Relaxed structures: F-43m ZnTe(110) on Fm-3m CaO(100)

4 cells of ZnTe(110) on 9 of CaO(100), with [1-12] along [01-3]; the film is strained by +2.3% and −3.5% in the plane and +0.8% along its normal. The learned potential PET-MAD placed the film on the substrate, for up to three pairs of terminations. DFT then relaxed up to 6 Å on each side of the interface, with the rest of the substrate held and the rest of the film rigid, and the same atoms of each slab alone.

The interface (72 Ca, 72 O, 36 Te and 36 Zn atoms), relaxed in r2SCAN+rVV10:
216
Lattice="3.3892 6.7783 0 -13.5567 3.3892 0 0 0 50.4" pbc="T T F"
Ca -5.083 1.692 6.537
Ca -1.694 1.692 6.537
Ca -11.861 5.081 6.537
Ca -8.472 5.081 6.537
Ca -5.083 5.081 6.537
Ca -1.694 5.081 6.537
Ca 1.696 5.081 6.537
Ca -8.472 8.47 6.537
Ca -5.083 8.47 6.537
O -10.168 3.386 6.567
O -6.779 3.386 6.567
O -3.39 3.386 6.567
O -0.001 3.386 6.567
O -10.168 6.775 6.567
O -6.779 6.775 6.567
O -3.39 6.775 6.567
O -0.001 6.775 6.567
O 3.389 6.775 6.567
O -5.085 1.694 8.912
O -1.695 1.694 8.912
Ca -10.167 3.388 8.902
Ca -6.778 3.388 8.902
Ca -3.388 3.388 8.902
Ca 0.001 3.388 8.902
O -11.863 5.084 8.912
O -8.474 5.084 8.912
O -5.085 5.084 8.912
O -1.695 5.084 8.912
O 1.694 5.084 8.912
Ca -10.167 6.777 8.902
Ca -6.778 6.777 8.902
Ca -3.388 6.777 8.902
Ca 0.001 6.777 8.902
Ca 3.39 6.777 8.902
O -8.474 8.473 8.912
O -5.085 8.473 8.912
O 0 0 11.294
Ca -5.084 1.695 11.294
Ca -1.695 1.695 11.294
O -10.167 3.389 11.294
O -6.778 3.389 11.294
O -3.389 3.389 11.294
O 0 3.389 11.294
Ca -11.862 5.084 11.294
Ca -8.473 5.084 11.294
Ca -5.084 5.084 11.294
Ca -1.695 5.084 11.294
Ca 1.695 5.084 11.294
O -10.167 6.778 11.294
O -6.778 6.778 11.294
O -3.389 6.778 11.294
O 0 6.778 11.294
Ca -8.473 8.473 11.294
Ca -5.084 8.473 11.294
Ca 0 0 13.691
O -5.084 1.695 13.691
O -1.695 1.695 13.691
Ca -10.167 3.389 13.691
Ca -6.778 3.389 13.691
Ca -3.389 3.389 13.691
Ca 0 3.389 13.691
O -11.862 5.084 13.691
O -8.473 5.084 13.691
O -5.084 5.084 13.691
O -1.695 5.084 13.691
O 1.695 5.084 13.691
Ca -10.167 6.778 13.691
Ca -6.778 6.778 13.691
Ca -3.389 6.778 13.691
Ca 0 6.778 13.691
O -8.473 8.473 13.691
O -5.084 8.473 13.691
O 0 0 16.087
Ca -5.084 1.695 16.087
Ca -1.695 1.695 16.087
O -10.167 3.389 16.087
O -6.778 3.389 16.087
O -3.389 3.389 16.087
O 0 3.389 16.087
Ca -11.862 5.084 16.087
Ca -8.473 5.084 16.087
Ca -5.084 5.084 16.087
Ca -1.695 5.084 16.087
Ca 1.695 5.084 16.087
O -10.167 6.778 16.087
O -6.778 6.778 16.087
O -3.389 6.778 16.087
O 0 6.778 16.087
Ca -8.473 8.473 16.087
Ca -5.084 8.473 16.087
Ca 0 0 18.484
O -5.084 1.695 18.484
O -1.695 1.695 18.484
Ca -10.167 3.389 18.484
Ca -6.778 3.389 18.484
Ca -3.389 3.389 18.484
Ca 0 3.389 18.484
O -11.862 5.084 18.484
O -8.473 5.084 18.484
O -5.084 5.084 18.484
O -1.695 5.084 18.484
O 1.695 5.084 18.484
Ca -10.167 6.778 18.484
Ca -6.778 6.778 18.484
Ca -3.389 6.778 18.484
Ca 0 6.778 18.484
O -8.473 8.473 18.484
O -5.084 8.473 18.484
Ca -5.071 1.692 20.849
Ca -8.469 5.093 20.816
Ca -1.696 1.698 20.866
O -13.549 3.387 20.875
O -10.136 3.423 20.912
O -6.809 3.425 20.897
O -3.398 3.389 20.869
O 0.005 3.38 20.867
Ca -11.864 5.091 20.896
Ca -5.079 5.09 20.886
Ca -1.697 5.075 20.851
Ca 1.692 5.078 20.865
O -10.133 6.742 20.924
O -6.809 6.756 20.922
O -3.397 6.789 20.852
O 0.005 6.778 20.85
Ca -8.481 8.466 20.892
Ca -5.086 8.474 20.88
O -5.07 1.673 23.132
O -1.707 5.101 23.123
O 1.663 5.078 23.143
Ca -0.029 0.014 23.245
O -1.702 1.687 23.178
O -11.854 5.084 23.226
O -5.079 5.118 23.186
Ca -3.36 6.772 23.208
Ca -0.006 6.776 23.204
O -8.482 8.464 23.169
O -5.053 8.491 23.163
Ca -6.699 3.317 23.258
Ca -10.235 3.352 23.288
Ca -3.383 3.382 23.273
Ca -0.029 3.394 23.256
Ca -10.224 6.85 23.362
Ca -6.711 6.844 23.355
O -8.425 5.105 23.926
Zn -8.234 4.67 25.794
Te -9.932 2.641 26.347
Te -5.744 3.6 26.314
Te -1.449 4.421 26.289
Te -10.789 8.67 26.309
Zn -3.839 5.18 26.924
Zn -12.246 3.487 26.96
Zn 0.428 6.039 27.023
Te -8.256 6.098 28.319
Zn -5.663 2.275 28.536
Zn -1.327 3.089 28.549
Te -3.23 1.22 28.631
Te -12.489 5.436 28.612
Te -4.055 7.093 28.616
Zn -10.536 7.289 28.559
Zn -6.504 8.056 28.579
Zn -8.153 4.786 30.634
Te -9.972 2.819 30.717
Te -5.763 3.7 30.742
Te -1.496 4.537 30.739
Te -10.806 8.764 30.721
Zn -12.348 3.891 30.751
Zn -3.893 5.573 30.76
Zn 0.359 6.435 30.753
Te -3.199 1.143 32.895
Zn -5.585 2.199 32.895
Zn -1.348 3.046 32.895
Te -12.519 5.38 32.895
Te -8.282 6.227 32.895
Te -4.046 7.074 32.895
Zn -10.669 7.283 32.895
Zn -6.432 8.13 32.895
Te -9.977 2.838 35.063
Te -5.74 3.685 35.063
Zn -12.363 3.893 35.063
Te -1.504 4.532 35.063
Zn -8.127 4.741 35.063
Zn -3.89 5.588 35.063
Zn 0.346 6.435 35.063
Te -10.824 8.769 35.063
Te -3.199 1.143 37.231
Zn -5.585 2.199 37.231
Zn -1.348 3.046 37.231
Te -12.519 5.38 37.231
Te -8.282 6.227 37.231
Te -4.046 7.074 37.231
Zn -10.669 7.283 37.231
Zn -6.432 8.13 37.231
Te -9.976 2.823 39.412
Te -5.739 3.67 39.412
Zn -12.365 3.88 39.366
Te -1.503 4.517 39.412
Zn -8.128 4.728 39.366
Zn -3.892 5.575 39.366
Zn 0.345 6.422 39.366
Te -10.823 8.754 39.412
Te -3.205 1.147 41.524
Te -12.525 5.383 41.524
Te -8.289 6.23 41.524
Te -4.053 7.078 41.524
Zn -5.59 2.216 41.637
Zn -1.354 3.063 41.637
Zn -10.674 7.3 41.637
Zn -6.437 8.147 41.637
Zn -12.313 3.425 43.19
Zn -8.077 4.272 43.19
Zn -3.84 5.119 43.19
Zn 0.396 5.967 43.19
Te -9.961 2.667 43.92
Te -5.725 3.514 43.92
Te -1.488 4.361 43.92
Te -10.808 8.598 43.92

The strained slab of F-43m ZnTe(110) alone (36 Te and 36 Zn atoms), relaxed in r2SCAN+rVV10:
72
Lattice="3.3892 6.7783 0 -13.5567 3.3892 0 0 0 30.72" pbc="T T F"
Te -9.955 2.673 6.502
Te -5.719 3.521 6.503
Te -1.482 4.369 6.503
Te -10.802 8.604 6.502
Zn -12.306 3.429 7.232
Zn -8.07 4.277 7.232
Zn -3.833 5.125 7.232
Zn 0.404 5.971 7.233
Zn -5.583 2.224 8.787
Zn -1.346 3.071 8.787
Zn -10.667 7.307 8.787
Zn -6.43 8.154 8.787
Te -3.198 1.152 8.9
Te -12.518 5.389 8.899
Te -8.281 6.237 8.9
Te -4.045 7.085 8.899
Te -9.969 2.83 11.012
Te -5.735 3.677 11.013
Te -1.498 4.525 11.012
Te -10.817 8.761 11.013
Zn -12.357 3.887 11.059
Zn -8.122 4.735 11.059
Zn -3.887 5.582 11.059
Zn 0.351 6.428 11.059
Te -3.192 1.153 13.194
Zn -5.578 2.209 13.194
Zn -1.342 3.056 13.194
Te -12.512 5.39 13.194
Te -8.276 6.237 13.194
Te -4.039 7.084 13.194
Zn -10.662 7.293 13.194
Zn -6.425 8.14 13.194
Te -9.97 2.848 15.362
Te -5.734 3.695 15.362
Zn -12.356 3.904 15.362
Te -1.497 4.542 15.362
Zn -8.12 4.751 15.362
Zn -3.884 5.598 15.362
Zn 0.353 6.446 15.362
Te -10.818 8.779 15.362
Te -3.192 1.153 17.53
Zn -5.578 2.209 17.53
Zn -1.342 3.056 17.53
Te -12.512 5.39 17.53
Te -8.276 6.237 17.53
Te -4.039 7.084 17.53
Zn -10.662 7.293 17.53
Zn -6.425 8.14 17.53
Te -9.969 2.833 19.711
Te -5.732 3.68 19.711
Zn -12.358 3.89 19.664
Te -1.496 4.527 19.711
Zn -8.121 4.738 19.664
Zn -3.885 5.585 19.664
Zn 0.351 6.432 19.664
Te -10.816 8.764 19.711
Te -3.198 1.157 21.823
Te -12.519 5.393 21.823
Te -8.282 6.241 21.823
Te -4.046 7.088 21.823
Zn -5.583 2.226 21.936
Zn -1.347 3.073 21.936
Zn -10.667 7.31 21.936
Zn -6.431 8.157 21.936
Zn -12.307 3.435 23.489
Zn -8.07 4.282 23.489
Zn -3.834 5.13 23.489
Zn 0.403 5.977 23.489
Te -9.954 2.677 24.218
Te -5.718 3.524 24.218
Te -1.482 4.372 24.218
Te -10.802 8.608 24.218
